Relaxed structures from a DFT study of these cases:
- a 2-atom Cu cluster on bare bixbyite In2O3(111)
- a single Cu adatom on bare bixbyite In2O3(111)
- a 3-atom Cu cluster on bare bixbyite In2O3(111)
- a 4-atom Cu cluster on bare bixbyite In2O3(111)
- a 5-atom Cu cluster on bare bixbyite In2O3(111)
- a 6-atom Cu cluster on bare bixbyite In2O3(111)

They can include metastable forms and reference structures, such as a clean host or a free molecule. Learned potentials proposed many of the starting structures, and made any amorphous part.

A clean slab (48 In and 72 O atoms), relaxed in r2SCAN+rVV10 with the first 40 atoms held:
120
Lattice="14.3236 0 0 -7.1618 12.4046 0 0 0 26.4" pbc="T T F"
O -0.072 6.263 2
O 1.769 9.211 2
O -1.705 9.331 2
O 3.417 6.011 2.369
O -3.668 6.436 2.369
O 0.243 12.359 2.369
O 10.505 0.03 2.508
O 8.788 2.981 2.468
O 1.933 3.287 2.508
O 5.347 3.3 2.468
O 7.343 6.12 2.468
O 9.04 9.083 2.508
In -0.002 8.268 2.784
In 6.966 1.944 2.857
In 9.152 5.06 2.857
In 5.36 5.396 2.857
In -1.804 5.543 2.966
In 3.259 8.071 2.966
In -1.463 11.191 2.966
In 10.611 2.016 3.105
In 3.6 2.203 3.105
In 1.517 5.307 3.093
In 7.267 8.181 3.105
In -3.327 8.433 3.093
In 1.802 11.065 3.093
In 0.326 2.225 3.333
In -5.4 11.005 3.333
In 5.067 11.575 3.333
O 1.904 0.682 3.372
O 12.776 1.308 3.372
O 6.798 10.41 3.372
O 5.116 0.781 3.595
O 11.084 4.04 3.595
O 5.277 7.579 3.595
O -0.347 4.232 3.854
O 3.665 9.989 3.854
O -3.326 10.585 3.854
O 1.596 7.308 4.07
O -1.633 7.365 4.07
O 0.03 10.133 4.07
O 7.218 2.197 4.959
O 5.453 5.051 4.959
O 8.807 5.152 4.959
O 10.517 1.814 5.234
O 3.471 2.385 5.234
O 7.489 8.201 5.234
O 1.93 4.866 5.37
O -3.915 8.296 5.37
O 1.978 11.643 5.37
O 0.309 1.988 5.467
O -5.597 11.138 5.467
O 5.28 11.678 5.467
In 2.045 0.824 5.83
In 5.348 1.289 5.755
In 12.582 1.359 5.83
In 10.528 3.987 5.755
In 5.601 7.124 5.755
In 6.85 10.217 5.83
In -0.003 4.134 5.975
In 7.159 4.133 5.974
In -3.583 10.336 5.975
In 3.578 10.336 5.975
In 1.737 6.908 6.118
In -2.05 7.442 6.118
In 0.306 10.455 6.118
In 8.717 1.143 6.193
In 3.791 4.28 6.193
In 8.97 6.978 6.193
O -0.314 6.28 6.483
O 1.875 8.993 6.483
O -1.569 9.532 6.483
O -1.935 3.401 6.578
O 5.179 9.029 6.578
O -3.252 12.376 6.578
O 6.83 0.065 6.714
O 10.848 5.883 6.714
O 3.8 6.453 6.714
O 5.512 3.115 6.989
O 8.865 3.217 6.989
O 7.1 6.069 6.989
O 1.628 0.903 7.879
O 12.723 0.959 7.879
O 7.127 10.539 7.879
O 0.342 4.037 8.095
O -3.839 10.086 8.095
O 3.49 10.682 8.095
O 9.042 0.688 8.353
O 3.234 4.226 8.353
O 9.202 7.487 8.353
In -0.331 6.042 8.617
O 1.544 6.959 8.581
O -1.91 7.584 8.581
In 2.09 9.097 8.617
In -1.766 9.666 8.617
O 0.358 10.262 8.581
In 7.053 0.085 8.844
In 10.719 6.065 8.844
In 3.707 6.25 8.844
In -1.523 2.96 8.855
In 5.355 9.606 8.855
In -3.84 12.239 8.855
In 11.06 0.195 8.983
In 1.798 2.725 8.983
In 8.62 9.481 8.983
In 8.959 2.872 9.091
In 5.167 3.206 9.091
In 7.352 6.323 9.091
In 7.159 12.403 9.163
O -1.94 4.979 9.439
O 3.815 8.236 9.439
O -1.883 11.591 9.439
O 6.976 2.146 9.48
O 8.972 4.969 9.48
O 5.53 5.285 9.48
O 3.663 1.832 9.579
O 10.901 2.256 9.579
O 6.914 8.313 9.579
O 0.066 2.004 9.946
O -5.462 11.341 9.946
O 5.388 11.46 9.946

A slab (1 Cu, 48 In and 72 O atoms), relaxed in r2SCAN+rVV10 with the first 40 atoms held:
121
Lattice="14.3236 0 0 -7.1618 12.4046 0 0 0 26.4" pbc="T T F"
O -0.072 6.263 2
O 1.769 9.211 2
O -1.705 9.331 2
O 3.417 6.01 2.369
O -3.668 6.436 2.369
O 0.243 12.359 2.369
O 10.505 0.03 2.508
O 8.788 2.981 2.468
O 1.933 3.287 2.508
O 5.347 3.3 2.468
O 7.343 6.12 2.468
O 9.04 9.083 2.508
In -0.002 8.268 2.784
In 6.966 1.944 2.857
In 9.152 5.06 2.857
In 5.36 5.396 2.857
In -1.804 5.543 2.966
In 3.259 8.071 2.966
In -1.462 11.191 2.966
In 10.611 2.016 3.105
In 3.6 2.203 3.105
In 1.517 5.307 3.093
In 7.267 8.181 3.105
In -3.327 8.433 3.093
In 1.802 11.065 3.093
In 0.326 2.225 3.333
In -5.4 11.005 3.333
In 5.067 11.574 3.333
O 1.904 0.682 3.372
O 12.776 1.308 3.372
O 6.798 10.41 3.372
O 5.116 0.781 3.595
O 11.084 4.04 3.595
O 5.277 7.579 3.595
O -0.347 4.232 3.854
O 3.665 9.989 3.854
O -3.326 10.585 3.854
O 1.596 7.308 4.069
O -1.633 7.364 4.069
O 0.03 10.133 4.069
O 7.221 2.199 4.964
O 5.457 5.05 4.964
O 8.806 5.16 4.967
O 10.51 1.82 5.234
O 3.477 2.383 5.239
O 7.489 8.188 5.233
O 1.923 4.861 5.389
O -3.916 8.298 5.386
O 1.976 11.642 5.377
O 0.308 1.99 5.476
O -5.596 11.142 5.472
O 5.294 11.684 5.489
In 2.056 0.827 5.788
In 5.358 1.288 5.752
In 12.566 1.388 5.774
In 10.522 4.001 5.754
In 5.6 7.118 5.756
In 6.854 10.191 5.78
In -0.011 4.138 5.978
In 7.164 4.136 5.98
In -3.588 10.33 5.982
In 3.573 10.333 5.975
In 1.738 6.908 6.117
In -2.048 7.436 6.12
In 0.298 10.453 6.118
In 8.713 1.145 6.192
In 3.799 4.283 6.188
In 8.971 6.977 6.208
O -0.311 6.27 6.512
O 1.868 8.991 6.496
O -1.583 9.533 6.508
O -1.943 3.413 6.583
O 5.19 9.033 6.593
O -3.258 12.379 6.593
O 6.827 0.062 6.727
O 10.848 5.887 6.736
O 3.801 6.459 6.723
O 5.517 3.111 6.995
O 8.869 3.219 7.001
O 7.099 6.074 7.008
O 7.207 10.459 7.848
O 1.611 0.893 7.863
O 12.696 1.024 7.855
O 0.303 3.979 8.133
O -3.863 10.115 8.138
O 3.49 10.674 8.098
O 3.244 4.22 8.343
O 9.049 0.698 8.357
O 9.203 7.485 8.379
In -0.327 6.045 8.648
O 1.551 6.942 8.604
O -1.911 7.58 8.612
In 2.081 9.09 8.632
In -1.759 9.657 8.646
O 0.359 10.264 8.6
In 5.351 9.556 8.84
In -3.786 12.25 8.821
In 7.076 12.34 8.803
In 7.065 0.078 8.857
In -1.548 2.985 8.875
In 10.723 6.069 8.868
In 3.704 6.246 8.855
In 11.034 0.184 8.984
In 1.828 2.745 8.962
In 8.962 2.876 9.101
In 5.19 3.208 9.095
In 7.355 6.316 9.11
In 8.653 9.453 9.056
O 6.985 2.138 9.502
O -1.932 4.981 9.482
O 8.979 4.966 9.506
O 5.527 5.287 9.501
O 3.811 8.232 9.46
O -1.873 11.586 9.463
O 3.663 1.826 9.582
O 10.915 2.238 9.609
O 6.929 8.322 9.628
O 5.432 11.454 9.854
O 0.162 2.025 10.108
O -5.378 11.368 10.08
Cu 1.063 0.534 10.862

A slab (1 Cu, 48 In and 72 O atoms), relaxed in r2SCAN+rVV10 with the first 40 atoms held:
121
Lattice="14.3236 0 0 -7.1618 12.4046 0 0 0 26.4" pbc="T T F"
O -0.072 6.263 2
O 1.769 9.211 2
O -1.705 9.331 2
O 3.417 6.01 2.369
O -3.668 6.436 2.369
O 0.243 12.359 2.369
O 10.505 0.03 2.508
O 8.788 2.981 2.468
O 1.933 3.287 2.508
O 5.347 3.3 2.468
O 7.343 6.12 2.468
O 9.04 9.083 2.508
In -0.002 8.268 2.784
In 6.966 1.944 2.857
In 9.152 5.06 2.857
In 5.36 5.396 2.857
In -1.804 5.543 2.966
In 3.259 8.071 2.966
In -1.462 11.191 2.966
In 10.611 2.016 3.105
In 3.6 2.203 3.105
In 1.517 5.307 3.093
In 7.267 8.181 3.105
In -3.327 8.433 3.093
In 1.802 11.065 3.093
In 0.326 2.225 3.333
In -5.4 11.005 3.333
In 5.067 11.574 3.333
O 1.904 0.682 3.372
O 12.776 1.308 3.372
O 6.798 10.41 3.372
O 5.116 0.781 3.595
O 11.084 4.04 3.595
O 5.277 7.579 3.595
O -0.347 4.232 3.854
O 3.665 9.989 3.854
O -3.326 10.585 3.854
O 1.596 7.308 4.069
O -1.633 7.364 4.069
O 0.03 10.133 4.069
O 7.224 2.201 4.968
O 5.461 5.039 4.965
O 8.803 5.155 4.974
O 10.524 1.814 5.246
O 3.476 2.384 5.238
O 7.481 8.191 5.24
O 1.928 4.867 5.377
O -3.918 8.297 5.388
O 1.962 11.657 5.369
O 0.303 1.982 5.479
O -5.588 11.139 5.477
O 5.28 11.673 5.478
In 5.601 7.092 5.736
In 2.054 0.829 5.818
In 5.357 1.291 5.755
In 12.58 1.351 5.847
In 10.534 3.989 5.762
In 6.862 10.214 5.771
In 3.546 10.363 5.949
In -0.004 4.133 5.979
In 7.165 4.135 5.997
In -3.567 10.338 5.973
In 1.738 6.914 6.114
In -2.05 7.437 6.118
In 0.293 10.464 6.117
In 8.717 1.155 6.207
In 3.791 4.275 6.193
In 8.963 6.973 6.204
O -0.31 6.284 6.501
O 1.877 9.008 6.505
O 5.153 9.024 6.505
O -1.564 9.525 6.502
O -1.935 3.381 6.615
O -3.246 12.378 6.585
O 6.833 0.069 6.734
O 10.841 5.885 6.74
O 3.799 6.455 6.719
O 5.518 3.115 7.003
O 8.876 3.224 7.014
O 7.085 6.088 7.04
O 1.639 0.898 7.876
O 12.72 0.9 7.917
O 7.11 10.461 7.865
O 0.347 4.036 8.104
O -3.822 10.097 8.101
O 3.527 10.706 8.109
O 9.054 0.687 8.373
O 3.248 4.211 8.353
O 9.144 7.487 8.38
In -0.33 6.042 8.637
O 1.549 6.959 8.618
O -1.923 7.581 8.611
In 2.07 9.092 8.639
In 5.296 9.541 8.602
In -1.752 9.662 8.64
O 0.365 10.274 8.612
In 3.69 6.228 8.848
In 7.058 0.091 8.866
In -1.517 2.963 8.874
In 10.722 6.072 8.869
In -3.815 12.252 8.852
In 11.056 0.195 9.037
In 1.807 2.732 8.989
In 8.671 9.485 8.98
In 0.03 0.019 9.124
In 8.972 2.872 9.115
In 5.18 3.208 9.105
In 7.363 6.315 9.161
O 3.843 8.234 9.398
O 6.987 2.151 9.506
O -1.935 4.972 9.46
O 8.991 4.969 9.523
O 5.528 5.304 9.52
O -1.88 11.59 9.46
O 3.664 1.834 9.593
O 10.919 2.239 9.624
O 0.074 2 9.948
O 7.007 8.364 9.886
O -5.474 11.345 9.949
O 5.462 11.458 10.092
Cu 6.309 9.913 10.802

A slab (1 Cu, 48 In and 72 O atoms), relaxed in r2SCAN+rVV10 with the first 40 atoms held:
121
Lattice="14.3236 0 0 -7.1618 12.4046 0 0 0 26.4" pbc="T T F"
O -0.072 6.263 2
O 1.769 9.211 2
O -1.705 9.331 2
O 3.417 6.01 2.369
O -3.668 6.436 2.369
O 0.243 12.359 2.369
O 10.505 0.03 2.508
O 8.788 2.981 2.468
O 1.933 3.287 2.508
O 5.347 3.3 2.468
O 7.343 6.12 2.468
O 9.04 9.083 2.508
In -0.002 8.268 2.784
In 6.966 1.944 2.857
In 9.152 5.06 2.857
In 5.36 5.396 2.857
In -1.804 5.543 2.966
In 3.259 8.071 2.966
In -1.462 11.191 2.966
In 10.611 2.016 3.105
In 3.6 2.203 3.105
In 1.517 5.307 3.093
In 7.267 8.181 3.105
In -3.327 8.433 3.093
In 1.802 11.065 3.093
In 0.326 2.225 3.333
In -5.4 11.005 3.333
In 5.067 11.574 3.333
O 1.904 0.682 3.372
O 12.776 1.308 3.372
O 6.798 10.41 3.372
O 5.116 0.781 3.595
O 11.084 4.04 3.595
O 5.277 7.579 3.595
O -0.347 4.232 3.854
O 3.665 9.989 3.854
O -3.326 10.585 3.854
O 1.596 7.308 4.069
O -1.633 7.364 4.069
O 0.03 10.133 4.069
O 7.225 2.193 4.967
O 5.451 5.047 4.964
O 8.804 5.151 4.965
O 10.507 1.82 5.233
O 3.479 2.389 5.234
O 7.484 8.199 5.239
O 1.929 4.868 5.377
O -3.916 8.305 5.389
O 1.981 11.643 5.388
O 0.308 1.974 5.488
O -5.596 11.139 5.475
O 5.284 11.676 5.471
In 2.08 0.823 5.771
In 5.363 1.287 5.754
In 12.557 1.371 5.775
In 10.523 3.992 5.755
In 5.595 7.116 5.752
In 6.847 10.205 5.785
In -0.002 4.14 5.974
In 7.158 4.128 5.98
In -3.575 10.342 5.977
In 3.576 10.344 5.981
In 1.739 6.916 6.118
In -2.051 7.441 6.116
In 0.3 10.456 6.119
In 8.716 1.143 6.208
In 3.794 4.282 6.192
In 8.969 6.969 6.188
O -0.313 6.288 6.494
O 1.881 9.005 6.509
O -1.577 9.534 6.512
O -1.936 3.391 6.592
O 5.183 9.032 6.592
O -3.237 12.376 6.58
O 6.833 0.059 6.736
O 10.853 5.88 6.723
O 3.798 6.458 6.728
O 5.511 3.108 7.001
O 8.87 3.215 7.008
O 7.094 6.068 6.996
O 12.61 0.93 7.842
O 1.697 0.891 7.852
O 7.129 10.558 7.86
O 0.336 4.043 8.097
O -3.869 10.146 8.13
O 3.527 10.688 8.138
O 9.195 7.482 8.344
O 9.039 0.687 8.377
O 3.238 4.213 8.355
In -0.334 6.053 8.628
O 1.542 6.958 8.6
O -1.926 7.587 8.606
In 2.078 9.095 8.645
In -1.765 9.662 8.645
O 0.356 10.265 8.615
In -0.021 0.103 8.791
In -1.566 2.988 8.836
In 5.337 9.553 8.82
In 7.051 0.079 8.867
In 10.716 6.068 8.854
In 3.694 6.242 8.857
In -3.809 12.244 8.878
In 1.8 2.749 8.98
In 8.622 9.444 8.96
In 11.019 0.181 9.054
In 8.95 2.872 9.11
In 5.167 3.198 9.101
In 7.341 6.3 9.095
O 6.968 2.138 9.507
O -1.94 4.984 9.458
O 8.974 4.969 9.5
O 5.517 5.281 9.502
O 3.803 8.229 9.464
O -1.887 11.58 9.482
O 3.636 1.825 9.609
O 10.902 2.239 9.627
O 6.908 8.314 9.578
O 0.037 1.967 9.848
O -5.486 11.245 10.106
O 5.377 11.378 10.072
Cu 7.097 11.216 10.862

A clean slab (48 In and 72 O atoms), relaxed in PBEsol with the first 40 atoms held:
120
Lattice="14.3236 0 0 -7.1618 12.4046 0 0 0 26.4" pbc="T T F"
O -0.072 6.263 2
O 1.769 9.211 2
O -1.705 9.331 2
O 3.417 6.011 2.369
O -3.668 6.436 2.369
O 0.243 12.359 2.369
O 10.505 0.03 2.508
O 8.788 2.981 2.468
O 1.933 3.287 2.508
O 5.347 3.3 2.468
O 7.343 6.12 2.468
O 9.04 9.083 2.508
In -0.002 8.268 2.784
In 6.966 1.944 2.857
In 9.152 5.06 2.857
In 5.36 5.396 2.857
In -1.804 5.543 2.966
In 3.259 8.071 2.966
In -1.463 11.191 2.966
In 10.611 2.016 3.105
In 3.6 2.203 3.105
In 1.517 5.307 3.093
In 7.267 8.181 3.105
In -3.327 8.433 3.093
In 1.802 11.065 3.093
In 0.326 2.225 3.333
In -5.4 11.005 3.333
In 5.067 11.575 3.333
O 1.904 0.682 3.372
O 12.776 1.308 3.372
O 6.798 10.41 3.372
O 5.116 0.781 3.595
O 11.084 4.04 3.595
O 5.277 7.579 3.595
O -0.347 4.232 3.854
O 3.665 9.989 3.854
O -3.326 10.585 3.854
O 1.596 7.308 4.07
O -1.633 7.365 4.07
O 0.03 10.133 4.07
O 7.215 2.195 4.97
O 5.453 5.055 4.97
O 8.81 5.151 4.97
O 10.516 1.817 5.241
O 3.474 2.385 5.241
O 7.487 8.199 5.241
O 1.929 4.867 5.384
O -3.913 8.296 5.384
O 1.977 11.641 5.384
O 0.307 1.988 5.474
O -5.596 11.14 5.474
O 5.281 11.677 5.474
In 2.046 0.827 5.847
In 5.349 1.291 5.764
In 12.58 1.358 5.847
In 10.526 3.987 5.764
In 5.603 7.123 5.764
In 6.853 10.215 5.847
In -0.003 4.132 5.988
In 7.159 4.133 5.987
In -3.584 10.337 5.988
In 3.58 10.336 5.988
In 1.739 6.909 6.129
In -2.051 7.44 6.129
In 0.304 10.456 6.129
In 8.717 1.143 6.215
In 3.791 4.279 6.215
In 8.97 6.978 6.215
O -0.312 6.279 6.501
O 1.875 8.995 6.501
O -1.571 9.531 6.501
O -1.936 3.4 6.594
O 5.18 9.028 6.594
O -3.252 12.377 6.594
O 6.832 0.068 6.738
O 10.844 5.883 6.738
O 3.802 6.45 6.738
O 5.509 3.117 7.008
O 8.865 3.213 7.008
O 7.104 6.071 7.008
O 1.633 0.902 7.907
O 12.721 0.963 7.907
O 7.124 10.535 7.907
O 0.335 4.032 8.122
O -3.84 10.094 8.122
O 3.497 10.679 8.122
O 9.041 0.693 8.388
O 3.239 4.224 8.388
O 9.197 7.484 8.388
In -0.331 6.045 8.641
O 1.547 6.959 8.607
O -1.911 7.581 8.607
In 2.087 9.096 8.641
In -1.764 9.664 8.641
O 0.356 10.265 8.607
In 7.047 0.086 8.873
In -1.524 2.961 8.888
In 10.72 6.06 8.873
In 3.71 6.254 8.873
In 5.354 9.604 8.888
In -3.838 12.239 8.888
In 11.062 0.197 9.019
In 1.799 2.722 9.019
In 8.617 9.482 9.019
In 8.958 2.871 9.119
In 5.167 3.206 9.119
In 7.353 6.323 9.119
In 7.159 12.403 9.198
O 6.974 2.145 9.526
O -1.934 4.983 9.489
O 8.974 4.967 9.526
O 5.53 5.288 9.526
O 3.808 8.239 9.489
O -1.882 11.584 9.489
O 3.66 1.833 9.633
O 10.902 2.253 9.633
O 6.916 8.315 9.633
O 0.066 2.004 9.991
O -5.462 11.341 9.991
O 5.388 11.46 9.991

A slab (1 Cu, 48 In and 72 O atoms), relaxed in PBEsol with the first 40 atoms held:
121
Lattice="14.3236 0 0 -7.1618 12.4046 0 0 0 26.4" pbc="T T F"
O -0.072 6.263 2
O 1.769 9.211 2
O -1.705 9.331 2
O 3.417 6.01 2.369
O -3.668 6.436 2.369
O 0.243 12.359 2.369
O 10.505 0.03 2.508
O 8.788 2.981 2.468
O 1.933 3.287 2.508
O 5.347 3.3 2.468
O 7.343 6.12 2.468
O 9.04 9.083 2.508
In -0.002 8.268 2.784
In 6.966 1.944 2.857
In 9.152 5.06 2.857
In 5.36 5.396 2.857
In -1.804 5.543 2.966
In 3.259 8.071 2.966
In -1.462 11.191 2.966
In 10.611 2.016 3.105
In 3.6 2.203 3.105
In 1.517 5.307 3.093
In 7.267 8.181 3.105
In -3.327 8.433 3.093
In 1.802 11.065 3.093
In 0.326 2.225 3.333
In -5.4 11.005 3.333
In 5.067 11.574 3.333
O 1.904 0.682 3.372
O 12.776 1.308 3.372
O 6.798 10.41 3.372
O 5.116 0.781 3.595
O 11.084 4.04 3.595
O 5.277 7.579 3.595
O -0.347 4.232 3.854
O 3.665 9.989 3.854
O -3.326 10.585 3.854
O 1.596 7.308 4.069
O -1.633 7.364 4.069
O 0.03 10.133 4.069
O 7.223 2.19 4.978
O 5.451 5.051 4.975
O 8.807 5.15 4.975
O 10.504 1.824 5.239
O 3.484 2.389 5.239
O 7.482 8.196 5.246
O 1.928 4.87 5.391
O -3.915 8.306 5.404
O 1.981 11.642 5.402
O 0.306 1.973 5.496
O -5.594 11.141 5.481
O 5.286 11.675 5.477
In 2.083 0.825 5.782
In 5.365 1.288 5.763
In 12.553 1.371 5.786
In 10.52 3.993 5.764
In 5.597 7.116 5.762
In 6.85 10.204 5.803
In -0.002 4.139 5.987
In 7.158 4.128 5.992
In -3.576 10.344 5.992
In 3.578 10.344 5.997
In 1.741 6.917 6.128
In -2.052 7.44 6.126
In 0.298 10.457 6.129
In 8.716 1.143 6.232
In 3.795 4.283 6.213
In 8.968 6.97 6.211
O -0.312 6.288 6.511
O 1.88 9.007 6.528
O -1.579 9.533 6.532
O -1.937 3.39 6.607
O 5.185 9.034 6.612
O -3.236 12.377 6.596
O 10.85 5.881 6.746
O 6.836 0.061 6.761
O 3.798 6.455 6.75
O 5.508 3.11 7.019
O 8.87 3.211 7.027
O 7.097 6.067 7.013
O 1.711 0.893 7.876
O 12.594 0.934 7.864
O 7.129 10.56 7.888
O 0.329 4.042 8.121
O -3.871 10.156 8.157
O 3.531 10.686 8.166
O 9.038 0.692 8.418
O 3.243 4.212 8.389
O 9.191 7.477 8.38
O 1.544 6.958 8.626
O -1.928 7.585 8.635
O 0.353 10.267 8.646
In -0.336 6.058 8.65
In 2.075 9.094 8.67
In -1.765 9.661 8.67
In -0.023 0.122 8.783
In 7.047 0.079 8.897
In -1.573 2.995 8.865
In 10.716 6.064 8.883
In 3.697 6.246 8.885
In 5.333 9.549 8.859
In -3.806 12.242 8.917
In 1.801 2.752 9.015
In 8.621 9.442 9.006
In 11.019 0.178 9.104
In 8.948 2.87 9.139
In 5.167 3.198 9.129
In 7.341 6.296 9.121
O -1.935 4.991 9.508
O 8.976 4.966 9.545
O 5.515 5.281 9.546
O 3.792 8.229 9.513
O -1.885 11.572 9.534
O 6.965 2.135 9.553
O 6.905 8.309 9.621
O 3.632 1.827 9.659
O 10.903 2.238 9.679
O 0.034 1.969 9.877
O 5.346 11.352 10.144
O -5.463 11.207 10.19
Cu 7.095 11.238 10.819

A clean slab (48 In and 72 O atoms), relaxed in rev-vdW-DF2 with the first 40 atoms held:
120
Lattice="14.3236 0 0 -7.1618 12.4046 0 0 0 26.4" pbc="T T F"
O -0.072 6.263 2
O 1.769 9.211 2
O -1.705 9.331 2
O 3.417 6.011 2.369
O -3.668 6.436 2.369
O 0.243 12.359 2.369
O 10.505 0.03 2.508
O 8.788 2.981 2.468
O 1.933 3.287 2.508
O 5.347 3.3 2.468
O 7.343 6.12 2.468
O 9.04 9.083 2.508
In -0.002 8.268 2.784
In 6.966 1.944 2.857
In 9.152 5.06 2.857
In 5.36 5.396 2.857
In -1.804 5.543 2.966
In 3.259 8.071 2.966
In -1.463 11.191 2.966
In 10.611 2.016 3.105
In 3.6 2.203 3.105
In 1.517 5.307 3.093
In 7.267 8.181 3.105
In -3.327 8.433 3.093
In 1.802 11.065 3.093
In 0.326 2.225 3.333
In -5.4 11.005 3.333
In 5.067 11.575 3.333
O 1.904 0.682 3.372
O 12.776 1.308 3.372
O 6.798 10.41 3.372
O 5.116 0.781 3.595
O 11.084 4.04 3.595
O 5.277 7.579 3.595
O -0.347 4.232 3.854
O 3.665 9.989 3.854
O -3.326 10.585 3.854
O 1.596 7.308 4.07
O -1.633 7.365 4.07
O 0.03 10.133 4.07
O 7.222 2.193 4.991
O 5.448 5.049 4.991
O 8.808 5.158 4.991
O 10.516 1.817 5.261
O 3.475 2.384 5.261
O 7.487 8.199 5.261
O 1.928 4.866 5.407
O -3.914 8.298 5.407
O 1.979 11.641 5.407
O 0.301 1.986 5.5
O -5.595 11.147 5.5
O 5.287 11.672 5.5
In 5.355 1.285 5.792
In 10.528 3.995 5.792
In 5.595 7.12 5.792
In 2.039 0.836 5.908
In 12.575 1.348 5.908
In 6.864 10.216 5.908
In -0.008 4.133 6.02
In 7.159 4.133 6.032
In -3.582 10.341 6.02
In 3.582 10.332 6.02
In 1.743 6.917 6.143
In -2.045 7.433 6.143
In 0.295 10.455 6.143
In 8.726 1.144 6.261
In 3.787 4.272 6.261
In 8.965 6.985 6.261
O -1.941 3.403 6.643
O -0.306 6.287 6.558
O 1.865 8.996 6.558
O 5.181 9.022 6.643
O -1.567 9.522 6.558
O -3.247 12.38 6.643
O 6.833 0.061 6.797
O 10.849 5.887 6.797
O 3.796 6.452 6.797
O 5.514 3.106 7.072
O 8.871 3.223 7.072
O 7.092 6.072 7.072
O 1.629 0.91 7.981
O 12.716 0.956 7.981
O 7.133 10.534 7.981
O 0.329 4.024 8.171
O -3.844 10.104 8.171
O 3.508 10.678 8.171
O 9.05 0.694 8.439
O 3.235 4.216 8.439
O 9.193 7.491 8.439
In -0.323 6.044 8.725
O 1.55 6.961 8.704
O -1.911 7.578 8.704
In 2.084 9.103 8.725
In -1.769 9.658 8.725
O 0.353 10.267 8.704
In 7.058 0.075 8.954
In -1.53 2.96 8.972
In 10.724 6.075 8.954
In 3.695 6.25 8.954
In 5.358 9.599 8.972
In -3.835 12.245 8.972
In 11.052 0.186 9.116
In 1.794 2.736 9.116
In 8.632 9.479 9.116
In 8.963 2.879 9.202
In 5.171 3.199 9.202
In 7.344 6.323 9.202
In 7.159 12.403 9.299
O 6.981 2.139 9.62
O -1.933 4.979 9.584
O 8.976 4.977 9.62
O 5.521 5.285 9.62
O 3.811 8.241 9.584
O -1.886 11.585 9.584
O 3.657 1.836 9.746
O 10.9 2.249 9.746
O 6.921 8.316 9.746
O 0.061 2.011 10.101
O -5.453 11.342 10.101
O 5.385 11.452 10.101

A slab (1 Cu, 48 In and 72 O atoms), relaxed in rev-vdW-DF2 with the first 40 atoms held:
121
Lattice="14.3236 0 0 -7.1618 12.4046 0 0 0 26.4" pbc="T T F"
O -0.072 6.263 2
O 1.769 9.211 2
O -1.705 9.331 2
O 3.417 6.01 2.369
O -3.668 6.436 2.369
O 0.243 12.359 2.369
O 10.505 0.03 2.508
O 8.788 2.981 2.468
O 1.933 3.287 2.508
O 5.347 3.3 2.468
O 7.343 6.12 2.468
O 9.04 9.083 2.508
In -0.002 8.268 2.784
In 6.966 1.944 2.857
In 9.152 5.06 2.857
In 5.36 5.396 2.857
In -1.804 5.543 2.966
In 3.259 8.071 2.966
In -1.462 11.191 2.966
In 10.611 2.016 3.105
In 3.6 2.203 3.105
In 1.517 5.307 3.093
In 7.267 8.181 3.105
In -3.327 8.433 3.093
In 1.802 11.065 3.093
In 0.326 2.225 3.333
In -5.4 11.005 3.333
In 5.067 11.574 3.333
O 1.904 0.682 3.372
O 12.776 1.308 3.372
O 6.798 10.41 3.372
O 5.116 0.781 3.595
O 11.084 4.04 3.595
O 5.277 7.579 3.595
O -0.347 4.232 3.854
O 3.665 9.989 3.854
O -3.326 10.585 3.854
O 1.596 7.308 4.069
O -1.633 7.364 4.069
O 0.03 10.133 4.069
O 7.23 2.189 4.999
O 5.445 5.045 4.996
O 8.805 5.157 4.997
O 10.504 1.825 5.258
O 3.485 2.389 5.258
O 7.481 8.194 5.265
O 1.928 4.868 5.414
O -3.916 8.306 5.426
O 1.982 11.642 5.425
O 0.301 1.973 5.518
O -5.593 11.146 5.505
O 5.289 11.67 5.501
In 2.074 0.835 5.842
In 5.37 1.283 5.791
In 12.55 1.361 5.846
In 10.523 4.001 5.793
In 5.588 7.112 5.791
In 6.86 10.204 5.857
In -0.006 4.139 6.019
In 7.158 4.128 6.038
In -3.574 10.346 6.023
In 3.579 10.339 6.028
In 1.745 6.926 6.143
In -2.046 7.431 6.141
In 0.288 10.456 6.144
In 8.725 1.145 6.278
In 3.791 4.274 6.262
In 8.963 6.976 6.257
O -0.304 6.295 6.57
O 1.87 9.008 6.586
O -1.575 9.523 6.589
O -3.234 12.38 6.642
O -1.942 3.392 6.656
O 5.185 9.027 6.659
O 6.835 0.054 6.819
O 10.855 5.884 6.806
O 3.792 6.457 6.811
O 5.513 3.099 7.084
O 8.876 3.222 7.09
O 7.084 6.069 7.079
O 1.699 0.903 7.947
O 12.599 0.928 7.938
O 7.138 10.55 7.957
O 0.322 4.029 8.173
O -3.873 10.162 8.21
O 3.541 10.685 8.217
O 3.238 4.203 8.442
O 9.186 7.484 8.43
O 9.046 0.695 8.464
In -0.328 6.054 8.737
O 1.546 6.959 8.727
O -1.927 7.581 8.733
O 0.351 10.269 8.745
In 2.072 9.1 8.756
In -1.768 9.654 8.756
In -0.022 0.098 8.902
In -1.575 2.987 8.949
In 5.341 9.546 8.933
In 7.058 0.07 8.979
In 10.72 6.076 8.965
In 3.683 6.242 8.969
In -3.805 12.253 8.997
In 1.793 2.76 9.116
In 8.635 9.443 9.097
In 11.012 0.171 9.192
In 8.954 2.878 9.222
In 5.17 3.192 9.214
In 7.333 6.299 9.206
O 6.972 2.131 9.647
O -1.935 4.982 9.602
O 8.977 4.977 9.642
O 5.507 5.279 9.642
O 3.8 8.234 9.609
O -1.89 11.575 9.628
O 6.913 8.317 9.741
O 3.627 1.83 9.777
O 10.903 2.233 9.792
O 0.029 1.962 9.997
O 5.375 11.366 10.218
O -5.475 11.242 10.261
Cu 7.101 11.252 11.032
